Relaxed structures from a DFT study of interstitial Cl at the 90° Shockley partial in Ge (Fd-3m)

They can include metastable forms and reference structures, such as a clean host or a free molecule. Learned potentials proposed many of the starting structures, and made any amorphous part.

The defect in the dipole's cell (ClGe576, net moment 0.1 μB), relaxed in r2SCAN:
577
Lattice="19.6782 -19.7375 0.0104 21.9969 19.7375 -0.0297 0 0 16.0607" pbc="T T T"
Ge 20.546 -16.856 0.009
Ge 22.819 -16.017 0.011
Ge 22.713 -13.56 0.009
Ge 18.099 -12.714 0.013
Ge 24.989 -12.694 0.007
Ge 11.007 -10.291 0.013
Ge 18.043 -10.252 0.008
Ge 24.953 -10.254 0.004
Ge 20.361 -9.442 0.008
Ge 20.374 -6.982 0.008
Ge 27.262 -7.002 -0.005
Ge 15.729 -6.156 0.002
Ge 22.694 -6.166 0.004
Ge 29.571 -6.206 0.017
Ge 8.611 -6.145 0.005
Ge 29.59 -3.765 0.026
Ge 15.825 -3.687 0.001
Ge 22.782 -3.707 0.002
Ge 3.832 -2.879 0.016
Ge 18.195 -2.878 0.002
Ge 25.108 -2.892 -0.008
Ge 18.506 -0.426 0.006
Ge 1.146 0.413 0.029
Ge 7.686 2.916 -0.007
Ge 21.13 2.87 -0.006
Ge 14.357 3.019 0.013
Ge 23.471 3.702 -0.009
Ge 16.657 3.768 0
Ge 30.627 6.102 0.016
Ge 16.72 6.204 0.003
Ge 23.598 6.163 -0.008
Ge 19.024 7.01 -0.006
Ge 25.94 6.974 -0.007
Ge 25.978 9.444 -0.008
Ge 12.162 9.458 -0.014
Ge 19.046 9.458 -0.003
Ge 14.459 10.26 0.022
Ge 21.349 10.284 -0.011
Ge 28.31 10.263 0.003
Ge 21.315 12.74 -0.013
Ge 28.288 12.741 -0.011
Ge 16.719 13.511 -0.016
Ge 23.62 13.563 -0.016
Ge 23.527 16.023 -0.017
Ge 18.899 16.835 -0.014
Ge 3.508 -0.416 0.079
Ge 7.955 0.449 0.067
Ge 14.431 12.692 0.058
Ge 31.896 -2.985 0.165
Ge 13.921 0.642 0.271
Ge 32.437 -0.639 0.697
Ge 11.604 0.649 1.3
Ge 34.769 -0.625 1.744
Ge 11.047 3.002 1.838
Ge 12.195 -6.082 1.944
Ge 12.231 -3.578 1.87
Ge 24.306 0.398 1.939
Ge 8.726 7.067 1.936
Ge 17.121 -16.851 2.021
Ge 19.401 -16.011 2.024
Ge 19.262 -13.555 2.021
Ge 26.137 -13.527 1.999
Ge 14.594 -12.73 2.022
Ge 21.559 -12.733 2.017
Ge 21.507 -10.279 2.014
Ge 14.541 -10.249 2.012
Ge 28.382 -10.249 1.983
Ge 23.806 -9.454 2.014
Ge 30.694 -9.495 2.002
Ge 9.836 -9.437 2.024
Ge 16.875 -9.435 2.022
Ge 30.681 -7.077 2.012
Ge 16.883 -6.963 2.023
Ge 23.811 -7.01 2.013
Ge 9.843 -6.927 2.008
Ge 19.225 -6.16 2.019
Ge 26.114 -6.211 2.005
Ge 26.164 -3.774 2.006
Ge 5.035 -3.689 2.029
Ge 19.317 -3.697 2.021
Ge 28.464 -3.021 2.042
Ge 35.22 -3.014 2.01
Ge 21.661 -2.876 2.011
Ge 7.356 -2.829 2.039
Ge 14.671 -2.815 1.989
Ge 28.606 -0.594 1.957
Ge 21.94 -0.422 1.989
Ge 17.483 0.426 2.037
Ge 39.393 0.418 1.989
Ge 4.288 2.885 2.014
Ge 17.711 2.882 2.011
Ge 24.612 2.851 1.99
Ge 26.996 3.642 1.984
Ge 20.028 3.708 2.007
Ge 6.528 3.769 1.979
Ge 34.934 3.846 1.989
Ge 13.274 3.899 1.994
Ge 27.107 6.124 1.993
Ge 20.141 6.165 2.002
Ge 34.225 6.207 1.996
Ge 13.302 6.304 2.008
Ge 29.465 6.929 2.037
Ge 15.61 7.039 2.011
Ge 22.46 6.996 2.001
Ge 29.502 9.433 2.009
Ge 15.612 9.466 2.024
Ge 22.497 9.458 2
Ge 17.904 10.285 2.006
Ge 24.818 10.28 1.998
Ge 17.866 12.728 2.005
Ge 24.795 12.746 1.995
Ge 20.154 13.557 1.998
Ge 27.115 13.58 1.998
Ge 20.058 16.008 1.992
Ge 22.337 16.846 1.99
Ge 22.037 19.308 2.001
Ge 32.968 -6.278 2.105
Ge 15.173 -0.386 2.081
Ge 4.681 0.433 2.086
Cl 33.181 2.316 2.101
Ge 30.873 2.589 2.121
Ge 32.95 -3.853 2.166
Ge 7.093 -0.357 2.193
Ge 30.845 0.153 2.397
Ge 11.743 -0.359 3.602
Ge 35.803 0.364 3.824
Ge 11.127 -2.765 3.907
Ge 38.204 -0.436 3.942
Ge 9.896 3.854 3.859
Ge 9.88 6.277 3.92
Ge 20.553 -16.851 4.039
Ge 22.824 -16.01 4.034
Ge 15.782 -13.56 4.039
Ge 22.708 -13.56 4.027
Ge 18.093 -12.73 4.031
Ge 24.992 -12.73 4.019
Ge 11.006 -10.298 4.027
Ge 18.042 -10.267 4.027
Ge 24.944 -10.288 4.018
Ge 20.359 -9.454 4.024
Ge 27.235 -9.472 4
Ge 13.342 -9.427 4.014
Ge 20.373 -6.995 4.022
Ge 27.226 -7.048 4.013
Ge 13.35 -6.922 3.985
Ge 29.537 -6.321 4.018
Ge 22.689 -6.172 4.021
Ge 8.679 -6.058 4.027
Ge 15.712 -6.128 4.029
Ge 29.549 -3.919 4.034
Ge 36.337 -3.766 4.042
Ge 22.775 -3.717 4.018
Ge 15.781 -3.647 4.035
Ge 8.67 -3.537 4.018
Ge 3.803 -2.888 4.028
Ge 18.173 -2.863 4.032
Ge 25.091 -2.903 4.015
Ge 3.488 -0.424 4.035
Ge 25.286 -0.447 3.997
Ge 27.592 0.342 3.963
Ge 1.164 0.423 4.013
Ge 20.854 0.415 4.035
Ge 14.296 2.909 3.976
Ge 21.144 2.869 4.012
Ge 7.634 3.015 4.013
Ge 16.603 3.716 4.014
Ge 23.486 3.698 4.005
Ge 16.699 6.169 4.016
Ge 23.61 6.164 4.004
Ge 32.999 6.927 4.038
Ge 19.007 6.988 4.009
Ge 25.954 6.979 4.002
Ge 12.166 7.073 4.013
Ge 19.036 9.44 4.008
Ge 12.156 9.491 4.022
Ge 25.997 9.459 3.999
Ge 14.468 10.249 4.04
Ge 21.338 10.273 4.009
Ge 28.335 10.295 4.011
Ge 21.306 12.73 4.006
Ge 28.336 12.79 3.999
Ge 16.719 13.528 4.022
Ge 23.609 13.553 4.002
Ge 23.507 16.01 3.998
Ge 18.908 16.848 3.999
Ge 16.012 -16.02 4.082
Ge 18.485 -0.41 4.086
Ge 14.033 0.448 4.058
Ge 28.028 2.789 4.069
Ge 35.738 2.855 4.084
Ge 30.627 6.086 4.068
Ge 14.449 12.671 4.077
Ge 31.778 -3.01 4.185
Ge 8.057 0.626 4.298
Ge 30.44 3.59 4.273
Ge 31.176 -0.671 4.74
Ge 10.366 0.639 5.338
Ge 28.871 -0.667 5.77
Ge 34.901 -0.44 5.942
Ge 10.931 2.98 5.865
Ge 19.255 -13.561 6.046
Ge 26.135 -13.512 6.041
Ge 14.577 -12.734 6.037
Ge 21.554 -12.737 6.039
Ge 14.537 -10.258 6.018
Ge 21.504 -10.282 6.035
Ge 28.39 -10.261 6.002
Ge 23.804 -9.459 6.026
Ge 30.689 -9.464 6.039
Ge 9.836 -9.442 6.039
Ge 16.869 -9.443 6.03
Ge 16.888 -6.975 6.026
Ge 23.811 -7.014 6.029
Ge 30.679 -7.044 6.049
Ge 9.843 -6.937 6.03
Ge 19.228 -6.167 6.029
Ge 26.114 -6.215 6.022
Ge 12.191 -6.09 6.009
Ge 26.159 -3.782 6.025
Ge 5.018 -3.711 6.024
Ge 19.327 -3.707 6.028
Ge 12.217 -3.588 5.98
Ge 28.46 -3.045 6.016
Ge 21.669 -2.88 6.03
Ge 35.166 -2.912 6.02
Ge 7.319 -2.825 6.015
Ge 21.952 -0.428 6.041
Ge 24.277 0.414 6.028
Ge 39.378 0.408 5.953
Ge 4.293 2.897 6.032
Ge 17.695 2.875 6.026
Ge 24.576 2.868 6.036
Ge 13.237 3.744 5.992
Ge 20.023 3.7 6.018
Ge 34.343 3.681 6.011
Ge 6.539 3.791 6.043
Ge 13.272 6.189 6.003
Ge 20.137 6.162 6.017
Ge 27.1 6.152 6.018
Ge 34.253 6.151 6.026
Ge 8.742 7.046 5.956
Ge 15.576 6.994 6.025
Ge 22.461 6.986 6.014
Ge 15.595 9.434 6.044
Ge 22.496 9.448 6.013
Ge 29.495 9.453 6.026
Ge 17.895 10.253 6.017
Ge 24.818 10.266 6.01
Ge 17.869 12.696 6.015
Ge 24.79 12.733 6.006
Ge 20.149 13.558 6.012
Ge 27.107 13.561 6.006
Ge 20.061 16.016 6.011
Ge 22.345 16.849 6.008
Ge 22.059 19.315 5.987
Ge 17.131 -16.863 6.092
Ge 19.407 -16.019 6.066
Ge 32.976 -6.263 6.089
Ge 32.947 -3.84 6.142
Ge 14.625 -2.814 6.067
Ge 6.811 -0.387 6.126
Ge 4.51 0.429 6.068
Ge 17.308 0.431 6.095
Ge 32.011 2.783 6.124
Ge 26.93 3.684 6.056
Ge 29.46 6.965 6.055
Ge 14.885 -0.346 6.199
Ge 32.611 0.377 6.414
Ge 10.231 -0.391 7.613
Ge 10.85 -2.803 7.913
Ge 27.919 0.338 7.862
Ge 36.038 0.382 7.927
Ge 9.904 3.842 7.906
Ge 22.716 -13.559 8.045
Ge 18.072 -12.733 8.05
Ge 24.991 -12.692 8.04
Ge 11.012 -10.295 8.045
Ge 18.03 -10.267 8.044
Ge 24.956 -10.251 8.037
Ge 13.349 -9.452 8.027
Ge 20.351 -9.449 8.042
Ge 27.256 -9.435 8.011
Ge 13.375 -6.965 8
Ge 20.372 -6.987 8.041
Ge 27.267 -6.997 8.028
Ge 15.728 -6.157 8.035
Ge 22.695 -6.165 8.038
Ge 8.612 -6.145 8.036
Ge 36.317 -3.786 8.008
Ge 8.528 -3.669 8.024
Ge 15.824 -3.688 8.034
Ge 22.791 -3.704 8.039
Ge 3.832 -2.88 8.048
Ge 18.193 -2.879 8.036
Ge 25.122 -2.883 8.031
Ge 18.504 -0.427 8.041
Ge 25.495 -0.438 7.963
Ge 38.346 -0.433 7.987
Ge 20.832 0.418 8.025
Ge 28.201 2.805 7.979
Ge 35.542 2.821 8.031
Ge 7.692 2.916 8.022
Ge 21.125 2.87 8.035
Ge 14.354 3.02 8.042
Ge 23.464 3.704 8.042
Ge 37.852 3.71 8.031
Ge 16.653 3.769 8.029
Ge 30.654 6.086 8.04
Ge 16.719 6.205 8.034
Ge 23.602 6.164 8.027
Ge 9.874 6.263 7.963
Ge 33.003 6.937 8.025
Ge 12.171 7.037 8.006
Ge 19.022 7.012 8.025
Ge 25.946 6.974 8.03
Ge 25.98 9.444 8.024
Ge 12.163 9.457 8.016
Ge 19.044 9.46 8.029
Ge 21.348 10.285 8.02
Ge 28.313 10.26 8.037
Ge 21.314 12.742 8.019
Ge 28.29 12.738 8.02
Ge 16.717 13.515 8.012
Ge 23.619 13.564 8.016
Ge 23.525 16.024 8.017
Ge 18.892 16.838 8.014
Ge 20.559 -16.855 8.069
Ge 22.829 -16.015 8.056
Ge 15.755 -13.563 8.05
Ge 29.574 -6.197 8.051
Ge 29.602 -3.754 8.061
Ge 3.508 -0.417 8.114
Ge 1.146 0.413 8.068
Ge 7.956 0.448 8.098
Ge 30.627 3.584 8.062
Ge 14.46 10.26 8.052
Ge 14.431 12.692 8.087
Ge 31.911 -2.985 8.184
Ge 13.92 0.642 8.3
Ge 32.473 -0.642 8.705
Ge 11.603 0.649 9.33
Ge 34.784 -0.624 9.755
Ge 12.23 -3.579 9.901
Ge 11.048 3.001 9.868
Ge 26.141 -13.526 10.03
Ge 21.554 -12.731 10.048
Ge 14.51 -10.296 10.041
Ge 21.511 -10.274 10.044
Ge 28.385 -10.248 10.013
Ge 30.696 -9.495 10.032
Ge 23.812 -9.44 10.045
Ge 30.684 -7.077 10.041
Ge 23.832 -6.99 10.044
Ge 9.844 -6.929 10.039
Ge 26.141 -6.173 10.036
Ge 12.195 -6.083 9.973
Ge 26.226 -3.721 10.038
Ge 35.215 -3.013 10.04
Ge 21.663 -2.876 10.042
Ge 14.669 -2.816 10.019
Ge 28.793 -0.458 9.994
Ge 21.948 -0.421 10.021
Ge 24.319 0.404 9.97
Ge 39.371 0.418 10.022
Ge 4.309 2.885 10.045
Ge 17.701 2.883 10.042
Ge 24.645 2.856 10.019
Ge 34.182 3.535 10.033
Ge 27.047 3.641 10.015
Ge 20.015 3.711 10.038
Ge 6.543 3.771 10.009
Ge 13.274 3.899 10.024
Ge 27.127 6.123 10.023
Ge 34.173 6.055 10.024
Ge 20.139 6.167 10.033
Ge 13.302 6.303 10.039
Ge 15.609 7.041 10.042
Ge 22.459 7 10.031
Ge 8.73 7.069 9.967
Ge 29.509 9.424 10.039
Ge 22.496 9.461 10.031
Ge 17.901 10.289 10.036
Ge 24.818 10.281 10.028
Ge 17.862 12.733 10.035
Ge 24.795 12.747 10.026
Ge 20.15 13.56 10.028
Ge 27.115 13.579 10.028
Ge 20.048 16.01 10.022
Ge 22.329 16.847 10.021
Ge 22.022 19.309 10.033
Ge 17.065 -16.855 10.057
Ge 19.363 -16.014 10.058
Ge 19.253 -13.557 10.052
Ge 14.517 -12.791 10.053
Ge 16.847 -9.46 10.053
Ge 9.839 -9.437 10.054
Ge 16.874 -6.981 10.053
Ge 32.968 -6.277 10.134
Ge 19.217 -6.169 10.05
Ge 5.036 -3.69 10.06
Ge 19.316 -3.702 10.052
Ge 28.537 -2.919 10.076
Ge 7.357 -2.83 10.07
Ge 15.169 -0.386 10.111
Ge 4.685 0.432 10.118
Ge 17.476 0.426 10.068
Ge 31.715 2.759 10.143
Ge 29.49 6.918 10.065
Ge 15.611 9.468 10.055
Ge 32.949 -3.854 10.194
Ge 7.095 -0.359 10.224
Ge 31.086 0.355 10.441
Ge 11.741 -0.359 11.632
Ge 11.127 -2.766 11.937
Ge 35.757 0.352 11.866
Ge 9.902 3.854 11.892
Ge 20.567 -16.851 12.043
Ge 24.995 -12.726 12.047
Ge 24.948 -10.284 12.046
Ge 27.239 -9.466 12.028
Ge 13.339 -9.428 12.04
Ge 27.234 -7.041 12.041
Ge 13.35 -6.924 12.014
Ge 29.543 -6.31 12.044
Ge 22.693 -6.168 12.049
Ge 22.789 -3.712 12.044
Ge 8.67 -3.537 12.048
Ge 25.11 -2.89 12.039
Ge 25.331 -0.434 12.013
Ge 38.176 -0.437 11.973
Ge 1.159 0.421 12.041
Ge 27.646 0.374 11.97
Ge 35.503 2.824 12.015
Ge 14.291 2.909 12.008
Ge 21.139 2.871 12.033
Ge 7.641 3.015 12.045
Ge 16.598 3.717 12.046
Ge 23.481 3.7 12.015
Ge 37.833 3.688 12.025
Ge 16.697 6.17 12.047
Ge 23.613 6.166 12.029
Ge 9.882 6.277 11.951
Ge 33.003 6.927 12.039
Ge 19.005 6.991 12.039
Ge 25.96 6.98 12.024
Ge 12.167 7.073 12.044
Ge 19.034 9.442 12.038
Ge 25.999 9.459 12.028
Ge 21.337 10.275 12.039
Ge 28.337 10.294 12.036
Ge 21.304 12.732 12.035
Ge 28.337 12.789 12.029
Ge 23.608 13.554 12.031
Ge 23.505 16.01 12.026
Ge 18.897 16.849 12.031
Ge 22.835 -16.007 12.051
Ge 15.747 -13.582 12.051
Ge 22.712 -13.558 12.052
Ge 18.066 -12.747 12.055
Ge 11.011 -10.301 12.056
Ge 18.03 -10.281 12.053
Ge 20.351 -9.459 12.052
Ge 20.374 -6.998 12.05
Ge 8.68 -6.059 12.056
Ge 15.71 -6.129 12.057
Ge 29.564 -3.906 12.059
Ge 36.326 -3.763 12.077
Ge 15.78 -3.648 12.063
Ge 3.802 -2.889 12.056
Ge 18.171 -2.864 12.059
Ge 3.485 -0.425 12.063
Ge 18.483 -0.411 12.113
Ge 14.03 0.448 12.089
Ge 20.849 0.416 12.059
Ge 28.155 2.803 12.061
Ge 30.65 6.079 12.107
Ge 12.157 9.49 12.051
Ge 14.467 10.251 12.072
Ge 14.446 12.673 12.109
Ge 16.715 13.531 12.055
Ge 31.791 -3.003 12.217
Ge 30.611 3.575 12.188
Ge 8.059 0.625 12.328
Ge 31.223 -0.652 12.75
Ge 10.366 0.638 13.37
Ge 28.897 -0.655 13.781
Ge 10.931 2.979 13.899
Ge 17.128 -16.863 14.012
Ge 19.404 -16.018 14.042
Ge 14.536 -10.257 14.044
Ge 28.39 -10.26 14.03
Ge 26.119 -6.21 14.048
Ge 12.191 -6.091 14.037
Ge 12.216 -3.588 14.01
Ge 28.471 -3.034 14.038
Ge 7.319 -2.826 14.045
Ge 34.892 -0.439 14
Ge 24.281 0.415 14.032
Ge 39.363 0.404 13.977
Ge 24.579 2.869 14.031
Ge 13.236 3.744 14.026
Ge 20.023 3.701 14.042
Ge 26.934 3.683 14.006
Ge 13.271 6.189 14.035
Ge 20.137 6.162 14.044
Ge 27.098 6.152 14.044
Ge 34.251 6.152 14.038
Ge 8.742 7.046 13.985
Ge 22.461 6.986 14.039
Ge 22.496 9.448 14.041
Ge 17.894 10.253 14.048
Ge 24.818 10.266 14.038
Ge 17.867 12.696 14.045
Ge 24.789 12.733 14.035
Ge 20.147 13.559 14.042
Ge 27.107 13.561 14.035
Ge 20.059 16.016 14.039
Ge 22.343 16.849 14.036
Ge 22.05 19.314 14.014
Ge 19.255 -13.561 14.061
Ge 26.136 -13.512 14.069
Ge 14.576 -12.733 14.057
Ge 21.554 -12.736 14.062
Ge 21.505 -10.281 14.06
Ge 23.806 -9.457 14.053
Ge 30.689 -9.463 14.067
Ge 9.836 -9.443 14.062
Ge 16.869 -9.442 14.057
Ge 16.889 -6.974 14.053
Ge 23.814 -7.011 14.056
Ge 30.679 -7.044 14.075
Ge 9.842 -6.937 14.06
Ge 32.975 -6.258 14.123
Ge 19.229 -6.167 14.056
Ge 26.167 -3.775 14.051
Ge 5.018 -3.711 14.052
Ge 19.328 -3.706 14.053
Ge 21.671 -2.878 14.05
Ge 35.165 -2.911 14.07
Ge 14.625 -2.815 14.096
Ge 21.955 -0.427 14.057
Ge 4.511 0.429 14.094
Ge 17.308 0.431 14.123
Ge 4.295 2.897 14.054
Ge 17.694 2.875 14.053
Ge 34.334 3.682 14.07
Ge 6.54 3.792 14.07
Ge 15.575 6.995 14.057
Ge 29.457 6.967 14.071
Ge 15.594 9.435 14.075
Ge 29.494 9.455 14.053
Ge 32.943 -3.834 14.182
Ge 6.811 -0.387 14.154
Ge 14.885 -0.346 14.229
Ge 32.003 2.781 14.187
Ge 32.6 0.372 14.476
Ge 10.23 -0.391 15.645
Ge 10.849 -2.803 15.944
Ge 27.88 0.313 15.872
Ge 9.899 3.842 15.938
Ge 16.021 -15.995 16.026
Ge 27.253 -9.439 16.038
Ge 13.375 -6.963 16.03
Ge 36.324 -3.792 16.044
Ge 25.465 -0.446 15.979
Ge 38.35 -0.436 16.026
Ge 20.836 0.418 16.046
Ge 36.046 0.384 15.982
Ge 28.082 2.794 15.972
Ge 35.761 2.862 15.95
Ge 30.462 3.605 15.992
Ge 9.873 6.263 15.994
Ge 32.997 6.937 16.029
Ge 12.169 7.038 16.037
Ge 15.79 -13.538 16.061
Ge 13.351 -9.452 16.054
Ge 8.528 -3.668 16.054
